Relaxed crystal structures

Li2Mg2O3 (R-3m), relaxed in r2SCAN:
{"group": "R-3m", "cell": {"a": 3.04, "c": 22.71}, "sites": [["O", "3a", 0, 0, 0], ["Mg", "6c", 0, 0, 0.3864], ["O", "6c", 0, 0, 0.227], ["Li", "6c", 0, 0, 0.1369]]}

Li4MgO3 (R-3m), relaxed in r2SCAN:
{"group": "R-3m", "cell": {"a": 3.125, "c": 23.333}, "sites": [["O", "3a", 0, 0, 0], ["Mg", "3b", 0, 0, 0.5], ["O", "6c", 0, 0, 0.2178], ["Li", "6c", 0, 0, 0.3044], ["Li", "6c", 0, 0, 0.0863]]}

Li2MgO2 (P42/nmc), relaxed in r2SCAN:
{"group": "P4_2/nmc", "origin": 1, "cell": {"a": 3.217, "c": 9.338}, "sites": [["Mg", "2a", 0, 0, 0], ["O", "4d", 0, 0.5, 0.1295], ["Li", "4c", 0, 0, 0.2783]]}

Li2MgO2 (Ibca), relaxed in r2SCAN:
{"group": "Ibca", "cell": {"a": 9.288, "b": 9.263, "c": 9.269}, "sites": [["Mg", "16f", 0.3806, 0.1436, 0.3787], ["Li", "16f", 0.3899, 0.3903, 0.1548], ["Li", "16f", 0.1523, 0.374, 0.3974], ["O", "8b", 0.25, 0.25, 0.25], ["O", "8c", 0.9662, 0, 0.25], ["O", "8d", 0.25, 0.9703, 0], ["O", "8e", 0, 0.25, 0.9837]]}
